Relaxed structures from a DFT study of the reaction Cl* + H* → HCl(g) (recombinative desorption) at an adatom and the nearest rest atom (N-H and Al-Cl) on otherwise H-covered AlN(0001)-2×2 with N adatoms

They can include metastable forms and reference structures, such as a clean host or a free molecule. Learned potentials proposed many of the starting structures, and made any amorphous part.

A slab (Al48B3ClF9H14N51), relaxed in r2SCAN+rVV10 with the first 45 atoms held:
126
Lattice="10.7519 0 0 -5.3759 9.3114 0 0 0 25" pbc="T T F"
F 3.006 1.156 6
F 8.248 2.026 6
F -0.502 3.026 6
F -2.37 4.259 6
F 2.872 5.129 6
F 4.874 6.13 6
F 3.006 7.363 6
F -2.504 8.233 6
F -0.502 9.234 6
B 3.584 0 6.457
B -1.792 3.104 6.457
B 3.584 6.208 6.457
H 8.96 0 6.987
H 0.896 1.552 6.987
H 6.272 1.552 6.987
H 3.584 3.104 6.987
H 0.896 4.656 6.987
H 6.272 4.656 6.987
H -1.792 6.208 6.987
H -4.48 7.76 6.987
H 0.896 7.76 6.987
N 3.584 0 7.997
N 8.96 0 7.997
N 0.896 1.552 7.997
N 6.272 1.552 7.997
N -1.792 3.104 7.997
N 3.584 3.104 7.997
N 0.896 4.656 7.997
N 6.272 4.656 7.997
N -1.792 6.208 7.997
N 3.584 6.208 7.997
N -4.48 7.76 7.997
N 0.896 7.76 7.997
Al 1.792 0 8.585
Al 7.168 0 8.585
Al -0.896 1.552 8.585
Al 4.48 1.552 8.585
Al 1.792 3.104 8.585
Al 7.168 3.104 8.585
Al -0.896 4.656 8.585
Al 4.48 4.656 8.585
Al -3.584 6.208 8.585
Al 1.792 6.208 8.585
Al -0.896 7.76 8.585
Al 4.48 7.76 8.585
N 7.172 0.006 10.466
N 9.853 1.545 10.475
N 4.484 1.559 10.463
N 1.796 3.11 10.468
N 7.164 3.097 10.473
N 4.476 4.649 10.473
N -0.892 4.663 10.463
N -3.58 6.214 10.467
N 1.788 6.201 10.473
N -0.9 7.753 10.473
N 4.484 7.766 10.463
N -3.588 9.305 10.475
Al 3.592 0.011 11.083
Al 0.895 1.55 11.068
Al 6.258 1.553 11.104
Al -1.786 3.116 11.083
Al 3.594 3.092 11.103
Al 0.881 4.658 11.102
Al 6.271 4.654 11.066
Al -1.784 6.196 11.104
Al 3.591 6.219 11.084
Al 0.895 7.758 11.066
Al 6.257 7.76 11.103
Al 3.592 9.299 11.102
N 0.897 1.554 12.923
N 6.273 4.658 12.917
N 0.897 7.762 12.917
N 3.599 0.024 12.98
N 6.247 1.551 12.991
N -1.779 3.128 12.98
N 3.598 3.082 12.991
N 0.87 4.656 12.991
N -1.78 6.185 12.992
N 3.598 6.231 12.981
N 6.246 7.758 12.991
N 3.596 9.288 12.991
Al 1.791 0.007 13.536
Al -0.889 1.554 13.536
Al 1.789 3.098 13.542
Al 7.163 3.117 13.543
Al 4.494 4.659 13.543
Al 1.788 6.221 13.543
Al 7.162 6.195 13.549
Al -0.882 7.762 13.543
Al 1.785 9.3 13.549
Al 4.48 1.551 13.716
Al -0.897 4.656 13.717
Al 4.479 7.758 13.716
N 1.777 0.03 15.383
N -0.862 1.554 15.383
N 1.776 3.076 15.387
N 7.153 3.135 15.384
N 4.515 4.657 15.385
N 1.776 6.239 15.385
N 7.15 6.179 15.389
N -0.861 7.762 15.384
N 1.776 9.282 15.389
N 4.48 1.553 15.834
N -0.895 4.656 15.833
N 4.481 7.762 15.833
Al 0.896 1.552 15.943
Al 6.272 4.656 16.018
Al 0.896 7.76 16.018
Al 8.866 0.162 16.156
Al 6.459 1.554 16.151
Al 8.866 2.945 16.156
Al 3.494 3.268 16.156
Al 1.083 4.66 16.156
Al 3.492 6.048 16.151
Al -1.884 6.371 16.15
Al -4.293 7.759 16.156
Al -1.882 9.151 16.156
N 8.06 1.555 17.331
N 2.692 4.663 17.331
N -2.683 7.757 17.331
H 6.269 4.65 17.647
H 0.892 7.754 17.647
Cl 0.893 1.547 18.138
H 8.081 1.555 18.343
H 2.682 4.645 18.344
H -2.694 7.776 18.343

A slab (Al48B3F9H13N51), relaxed in r2SCAN+rVV10 with the first 45 atoms held:
124
Lattice="10.7519 0 0 -5.3759 9.3114 0 0 0 25" pbc="T T F"
F 3.006 1.156 6
F 8.248 2.026 6
F -0.502 3.026 6
F -2.37 4.259 6
F 2.872 5.129 6
F 4.874 6.13 6
F 3.006 7.363 6
F -2.504 8.233 6
F -0.502 9.234 6
B 3.584 0 6.457
B -1.792 3.104 6.457
B 3.584 6.208 6.457
H 8.96 0 6.987
H 0.896 1.552 6.987
H 6.272 1.552 6.987
H 3.584 3.104 6.987
H 0.896 4.656 6.987
H 6.272 4.656 6.987
H -1.792 6.208 6.987
H -4.48 7.76 6.987
H 0.896 7.76 6.987
N 3.584 0 7.997
N 8.96 0 7.997
N 0.896 1.552 7.997
N 6.272 1.552 7.997
N -1.792 3.104 7.997
N 3.584 3.104 7.997
N 0.896 4.656 7.997
N 6.272 4.656 7.997
N -1.792 6.208 7.997
N 3.584 6.208 7.997
N -4.48 7.76 7.997
N 0.896 7.76 7.997
Al 1.792 0 8.585
Al 7.168 0 8.585
Al -0.896 1.552 8.585
Al 4.48 1.552 8.585
Al 1.792 3.104 8.585
Al 7.168 3.104 8.585
Al -0.896 4.656 8.585
Al 4.48 4.656 8.585
Al -3.584 6.208 8.585
Al 1.792 6.208 8.585
Al -0.896 7.76 8.585
Al 4.48 7.76 8.585
N 7.171 0.007 10.463
N 9.856 1.545 10.487
N 4.485 1.56 10.459
N 1.793 3.106 10.479
N 7.164 3.097 10.47
N -0.893 4.664 10.459
N 4.477 4.651 10.468
N -3.579 6.214 10.463
N 1.789 6.202 10.468
N -0.9 7.753 10.47
N 4.482 7.764 10.46
N -3.59 9.308 10.487
Al 3.599 0.013 11.079
Al 0.895 1.55 11.092
Al 6.257 1.554 11.104
Al -1.789 3.123 11.079
Al 3.602 3.095 11.099
Al 0.879 4.667 11.099
Al 6.27 4.654 11.063
Al -1.783 6.196 11.104
Al 3.589 6.217 11.09
Al 0.896 7.757 11.063
Al 6.252 7.753 11.099
Al 3.588 9.291 11.099
N 6.275 4.658 12.909
N 0.897 7.763 12.909
N 3.609 0.025 12.974
N 0.895 1.549 12.985
N 6.244 1.553 12.988
N -1.783 3.138 12.974
N 3.611 3.089 12.981
N 0.869 4.671 12.981
N -1.777 6.184 12.988
N 3.596 6.229 12.981
N 6.24 7.745 12.986
N 3.587 9.276 12.986
Al 9.808 1.553 13.502
Al 1.818 3.148 13.514
Al 7.155 3.12 13.54
Al 7.165 6.185 13.546
Al -0.875 7.757 13.54
Al -3.559 9.27 13.501
Al 1.774 9.298 13.546
Al 4.503 4.666 13.563
Al 1.79 6.232 13.563
Al 4.481 1.561 13.739
Al -0.888 4.661 13.739
Al 4.47 7.743 13.743
N 1.788 0.004 15.375
N -0.89 1.55 15.376
N 1.778 3.079 15.36
N 7.157 3.13 15.377
N 4.552 4.662 15.39
N 7.161 6.181 15.381
N 1.762 6.274 15.39
N -0.868 7.763 15.377
N 1.773 9.292 15.381
Al 0.895 1.55 15.506
N 4.479 1.551 15.829
N -0.896 4.654 15.829
N 4.486 7.77 15.837
Al 6.29 4.656 16.026
Al 0.887 7.775 16.026
Al 6.455 1.557 16.144
Al -1.879 6.368 16.144
Al 8.853 0.14 16.154
Al 8.858 2.967 16.157
Al 3.477 3.33 16.229
Al 1.145 4.676 16.229
Al 3.453 5.98 16.239
Al -4.305 7.736 16.154
Al -1.859 9.154 16.156
N 8.091 1.555 17.332
N 2.676 4.634 17.309
N -2.699 7.784 17.332
H 6.406 4.653 17.647
H 0.827 7.874 17.647
H 8.047 1.556 18.344
H -2.676 7.747 18.344
